Relaxed structures: R-3m PdCoO2(0001) on P42/mnm Bi2MgO6(101)

8 cells of PdCoO2(0001) on 1 of Bi2MgO6(101), with [10-10] along [010]; the film is strained by −1.1% and −3.3% in the plane and +1.1% along its normal. The learned potential PET-MAD placed the film on the substrate, for up to three pairs of terminations. DFT then relaxed up to 6 Å on each side of the interface, with the rest of the substrate held and the rest of the film rigid, and the same atoms of each slab alone.

The interface (24 Bi, 16 Co, 12 Mg, 104 O and 16 Pd atoms), relaxed in r2SCAN+rVV10:
172
Lattice="4.826 0 0 0 10.8912 0 0 0 50.4" pbc="T T F"
O 4.08 1.371 6.781
O 3.162 6.817 6.783
O 1.143 4.669 6.861
O 1.264 10.111 6.859
Bi 0.09 3.08 7.255
Bi 2.325 8.527 7.255
Mg 0.045 0.154 8.387
Mg 2.367 5.6 8.385
O 3.429 3.827 8.474
O 3.806 9.275 8.48
O 1.087 1.927 8.646
O 1.323 7.371 8.641
O 3.442 0.859 9.842
O 3.798 6.303 9.841
Bi 2.447 2.72 9.997
O 1.396 4.546 9.957
Bi 4.793 8.164 9.996
O 1.015 9.992 9.96
O 3.877 3.389 11.336
O 3.365 8.834 11.338
Bi 4.825 5.257 11.389
Bi 2.416 10.703 11.39
O 1.462 1.679 11.535
O 0.951 7.125 11.536
O 3.899 0.484 12.716
O 3.34 5.93 12.716
Mg 0 2.338 12.834
Mg 2.413 7.783 12.834
O 0.927 4.191 12.952
O 1.486 9.636 12.952
O 3.368 2.984 14.141
O 3.871 8.429 14.141
Bi 2.413 4.867 14.276
Bi 0 10.312 14.276
O 0.927 1.306 14.378
O 1.486 6.751 14.378
O 3.34 0.062 15.617
O 3.899 5.508 15.617
Bi 2.413 1.947 15.719
Bi 0 7.393 15.719
O 1.458 3.83 15.853
O 0.955 9.275 15.853
O 3.899 2.623 17.043
O 3.34 8.068 17.043
Mg 0 4.476 17.16
Mg 2.413 9.922 17.16
O 1.486 0.883 17.278
O 0.927 6.329 17.278
O 3.368 5.122 18.468
O 3.871 10.568 18.468
Bi 0 1.559 18.602
Bi 2.413 7.005 18.602
O 0.927 3.444 18.704
O 1.486 8.89 18.704
O 3.34 2.201 19.943
O 3.899 7.646 19.943
Bi 2.413 4.085 20.045
Bi 0 9.531 20.045
O 0.955 0.522 20.179
O 1.458 5.968 20.179
O 3.899 4.761 21.369
O 3.34 10.207 21.369
Mg 2.413 1.169 21.487
Mg 0 6.614 21.487
O 1.486 3.022 21.604
O 0.927 8.467 21.604
O 3.871 1.815 22.794
O 3.368 7.261 22.794
Bi 0 3.698 22.928
Bi 2.413 9.143 22.928
O 1.486 0.137 23.03
O 0.927 5.583 23.03
O 3.34 4.339 24.269
O 3.899 9.785 24.269
Bi 0 0.778 24.371
Bi 2.413 6.224 24.371
O 0.955 2.661 24.506
O 1.458 8.107 24.506
O 3.34 1.454 25.695
O 3.899 6.9 25.695
Mg 2.413 3.307 25.813
Mg 0 8.753 25.813
O 1.486 5.16 25.931
O 0.927 10.606 25.931
O 3.822 4.006 27.136
O 3.416 9.452 27.135
Bi 2.371 0.412 27.261
O 1.406 2.271 27.297
Bi 0.041 5.858 27.261
O 1.005 7.716 27.297
Bi 4.761 2.93 28.65
Bi 2.476 8.376 28.649
O 3.783 1.069 28.678
O 3.454 6.514 28.678
O 0.98 4.756 28.828
O 1.432 10.202 28.827
O 1.021 1.787 30.026
O 1.392 7.235 30.03
O 3.408 3.641 30.137
O 3.829 9.088 30.134
Mg 4.813 0.025 30.223
Mg 2.424 5.471 30.226
Bi 2.263 2.514 31.468
Bi 0.147 7.966 31.469
O 3.731 0.955 31.746
O 1.361 4.538 31.754
O 3.508 6.399 31.75
O 1.049 9.988 31.752
Pd 3.655 0.729 33.704
Pd 3.738 3.447 33.714
Pd 1.283 4.715 33.698
Pd 3.584 6.175 33.706
Pd 3.495 8.889 33.712
Pd 1.125 10.163 33.698
Pd 1.303 2.017 33.806
Pd 1.109 7.462 33.805
O 3.627 0.652 35.755
O 1.198 2.011 35.834
O 3.63 3.379 35.8
O 1.211 4.746 35.755
O 3.624 6.103 35.756
O 1.228 7.459 35.832
O 3.614 8.823 35.801
O 1.206 10.195 35.755
Co 0.39 0.649 36.773
Co 2.809 2.013 36.772
Co 0.395 3.384 36.775
Co 2.808 4.744 36.755
Co 0.399 6.097 36.768
Co 2.815 7.459 36.779
Co 0.396 8.829 36.77
Co 2.803 10.19 36.755
O 1.991 0.653 37.759
O 4.406 2.017 37.76
O 1.998 3.383 37.758
O 4.399 4.745 37.754
O 1.993 6.094 37.76
O 4.417 7.462 37.76
O 1.993 8.83 37.759
O 4.394 10.182 37.754
Pd 1.997 0.657 39.756
Pd 4.41 2.019 39.756
Pd 1.997 3.38 39.756
Pd 4.41 4.742 39.756
Pd 1.997 6.103 39.756
Pd 4.41 7.464 39.756
Pd 1.997 8.826 39.756
Pd 4.41 10.187 39.756
O 2.001 0.66 41.719
O 4.414 2.021 41.719
O 2.001 3.383 41.719
O 4.414 4.744 41.719
O 2.001 6.105 41.719
O 4.414 7.467 41.719
O 2.001 8.828 41.719
O 4.414 10.19 41.719
Co 3.598 0.661 42.733
Co 1.185 2.022 42.733
Co 3.598 3.383 42.733
Co 1.185 4.745 42.733
Co 3.598 6.106 42.733
Co 1.185 7.468 42.733
Co 3.598 8.829 42.733
Co 1.185 10.19 42.733
O 0.373 0.661 43.627
O 2.786 2.023 43.627
O 0.373 3.384 43.627
O 2.786 4.746 43.627
O 0.373 6.107 43.627
O 2.786 7.469 43.627
O 0.373 8.83 43.627
O 2.786 10.191 43.627

The strained slab of R-3m PdCoO2(0001) alone (16 Co, 32 O and 16 Pd atoms), relaxed in r2SCAN+rVV10:
64
Lattice="4.826 0 0 0 10.8912 0 0 0 23.04" pbc="T T F"
Pd 3.613 0.65 6.553
Pd 1.2 2.012 6.553
Pd 3.613 3.373 6.553
Pd 1.2 4.735 6.553
Pd 3.613 6.096 6.553
Pd 1.2 7.457 6.553
Pd 3.613 8.819 6.553
Pd 1.2 10.18 6.553
O 3.62 0.648 8.62
O 1.207 2.009 8.62
O 3.62 3.371 8.62
O 1.207 4.732 8.62
O 3.62 6.093 8.62
O 1.207 7.455 8.62
O 3.62 8.816 8.62
O 1.207 10.178 8.62
Co 0.391 0.648 9.603
Co 2.804 2.009 9.603
Co 0.391 3.37 9.603
Co 2.804 4.732 9.603
Co 0.391 6.093 9.603
Co 2.804 7.455 9.603
Co 0.391 8.816 9.603
Co 2.804 10.178 9.603
O 1.989 0.648 10.594
O 4.402 2.009 10.594
O 1.989 3.37 10.594
O 4.402 4.732 10.594
O 1.989 6.093 10.594
O 4.402 7.455 10.594
O 1.989 8.816 10.594
O 4.402 10.178 10.594
Pd 1.991 0.648 12.598
Pd 4.404 2.009 12.598
Pd 1.991 3.37 12.598
Pd 4.404 4.732 12.598
Pd 1.991 6.093 12.598
Pd 4.404 7.455 12.598
Pd 1.991 8.816 12.598
Pd 4.404 10.177 12.598
O 1.995 0.65 14.56
O 4.408 2.011 14.56
O 1.995 3.373 14.56
O 4.408 4.734 14.56
O 1.995 6.096 14.56
O 4.408 7.457 14.56
O 1.995 8.819 14.56
O 4.408 10.18 14.56
Co 3.592 0.651 15.574
Co 1.179 2.012 15.574
Co 3.592 3.374 15.574
Co 1.179 4.735 15.574
Co 3.592 6.096 15.574
Co 1.179 7.458 15.574
Co 3.592 8.819 15.574
Co 1.179 10.181 15.574
O 0.367 0.652 16.468
O 2.78 2.013 16.468
O 0.367 3.375 16.468
O 2.78 4.736 16.468
O 0.367 6.097 16.468
O 2.78 7.459 16.468
O 0.367 8.82 16.468
O 2.78 10.182 16.468

The interface (24 Bi, 16 Co, 12 Mg, 104 O and 16 Pd atoms), relaxed in r2SCAN+rVV10:
172
Lattice="4.826 0 0 0 10.8912 0 0 0 50.4" pbc="T T F"
O 4.189 9.279 6.758
O 1.123 1.878 6.903
Mg 0.104 0.228 7.244
O 3.939 6.31 8.092
O 3.425 0.867 8.332
Bi 4.743 8.208 8.343
Bi 2.211 2.668 8.385
O 1.532 4.602 8.4
O 1.132 9.967 8.486
O 3.926 3.34 9.465
Bi 4.825 5.258 9.684
O 1.027 7.15 9.796
O 3.432 8.84 9.79
Bi 2.454 10.693 9.875
O 1.424 1.64 9.995
O 3.351 5.902 11.071
O 3.898 0.513 11.158
Mg 4.81 2.365 11.233
Mg 2.415 7.761 11.225
O 0.912 4.215 11.29
O 1.498 9.623 11.385
O 3.368 2.984 12.536
O 3.871 8.429 12.536
Bi 2.413 4.867 12.67
Bi 0 10.312 12.67
O 0.927 1.306 12.773
O 1.486 6.751 12.773
O 3.34 0.062 14.011
O 3.899 5.508 14.011
Bi 2.413 1.947 14.114
Bi 0 7.393 14.114
O 1.458 3.83 14.248
O 0.955 9.275 14.248
O 3.899 2.623 15.437
O 3.34 8.068 15.437
Mg 0 4.476 15.555
Mg 2.413 9.922 15.555
O 1.486 0.883 15.673
O 0.927 6.329 15.673
O 3.368 5.122 16.862
O 3.871 10.568 16.862
Bi 0 1.559 16.997
Bi 2.413 7.005 16.997
O 0.927 3.444 17.099
O 1.486 8.89 17.099
O 3.34 2.201 18.338
O 3.899 7.646 18.338
Bi 2.413 4.085 18.44
Bi 0 9.531 18.44
O 0.955 0.522 18.574
O 1.458 5.968 18.574
O 3.899 4.761 19.764
O 3.34 10.207 19.764
Mg 2.413 1.169 19.881
Mg 0 6.614 19.881
O 1.486 3.022 19.999
O 0.927 8.467 19.999
O 3.871 1.815 21.189
O 3.368 7.261 21.189
Bi 0 3.698 21.323
Bi 2.413 9.143 21.323
O 1.486 0.137 21.425
O 0.927 5.583 21.425
O 3.34 4.339 22.664
O 3.899 9.785 22.664
Bi 0 0.778 22.766
Bi 2.413 6.224 22.766
O 0.955 2.661 22.9
O 1.458 8.107 22.9
O 3.34 1.454 24.09
O 3.899 6.9 24.09
Mg 2.413 3.307 24.208
Mg 0 8.753 24.208
O 1.486 5.16 24.326
O 0.927 10.606 24.326
O 3.871 3.953 25.515
O 3.368 9.399 25.515
Bi 2.413 0.391 25.649
Bi 0 5.836 25.649
O 1.486 2.275 25.752
O 0.927 7.721 25.752
O 3.899 1.032 26.99
O 3.34 6.478 26.99
Bi 0 2.917 27.093
Bi 2.413 8.362 27.093
O 1.412 10.224 27.145
O 0.957 4.799 27.213
Mg 2.496 5.345 28.381
Mg 4.825 0.017 28.471
O 3.877 9.05 28.468
O 0.967 1.839 28.624
O 3.475 3.564 28.572
O 1.611 7.261 28.948
O 1.259 9.872 29.688
O 3.382 0.674 29.834
O 3.967 6.072 29.818
Bi 2.354 2.484 30.013
O 1.495 4.433 29.956
Bi 0.013 8.191 30.139
Mg 2.369 6.66 30.799
Bi 4.77 4.766 31.382
Bi 2.336 10.496 31.372
O 1.166 1.509 31.594
O 3.038 8.346 31.579
O 3.622 2.868 31.657
O 0.684 6.861 31.791
O 0.436 9.685 31.965
O 2.86 5.374 32.089
Pd 0.898 1.547 33.636
Pd 3.285 2.852 33.68
Pd 3.142 8.283 33.694
Pd 3.126 0.084 33.801
Pd 0.726 4.273 33.829
Pd 0.743 6.962 33.797
Pd 0.641 9.668 33.861
Pd 3.093 5.555 33.951
O 0.801 1.522 35.735
O 3.217 0.162 35.828
O 3.217 2.874 35.754
O 0.79 6.962 35.815
O 3.202 8.322 35.766
O 0.792 9.691 35.841
O 0.805 4.241 35.861
O 3.207 5.607 35.898
Co 1.612 0.167 36.788
Co 4.037 1.522 36.767
Co 1.622 2.868 36.775
Co 4.026 4.23 36.816
Co 1.608 5.604 36.835
Co 4.023 6.975 36.811
Co 1.612 8.331 36.794
Co 4.025 9.69 36.8
O 0.015 0.166 37.779
O 2.445 1.52 37.772
O 0.032 2.864 37.777
O 2.424 4.222 37.794
O 0 5.604 37.802
O 2.427 6.978 37.796
O 0.021 8.336 37.788
O 2.422 9.694 37.783
Pd 0.013 0.159 39.787
Pd 2.426 1.521 39.787
Pd 0.013 2.882 39.787
Pd 2.426 4.244 39.787
Pd 0.013 5.605 39.787
Pd 2.426 6.966 39.787
Pd 0.013 8.328 39.787
Pd 2.426 9.689 39.787
O 0.009 0.162 41.75
O 2.422 1.523 41.75
O 0.009 2.885 41.75
O 2.422 4.246 41.75
O 0.009 5.608 41.75
O 2.422 6.969 41.75
O 0.009 8.33 41.75
O 2.422 9.692 41.75
Co 3.239 0.163 42.764
Co 0.826 1.524 42.764
Co 3.239 2.885 42.764
Co 0.826 4.247 42.764
Co 3.239 5.608 42.764
Co 0.826 6.97 42.764
Co 3.239 8.331 42.764
Co 0.826 9.692 42.764
O 1.638 0.164 43.657
O 4.051 1.525 43.657
O 1.638 2.886 43.657
O 4.051 4.248 43.657
O 1.638 5.609 43.657
O 4.051 6.971 43.657
O 1.638 8.332 43.657
O 4.051 9.693 43.657
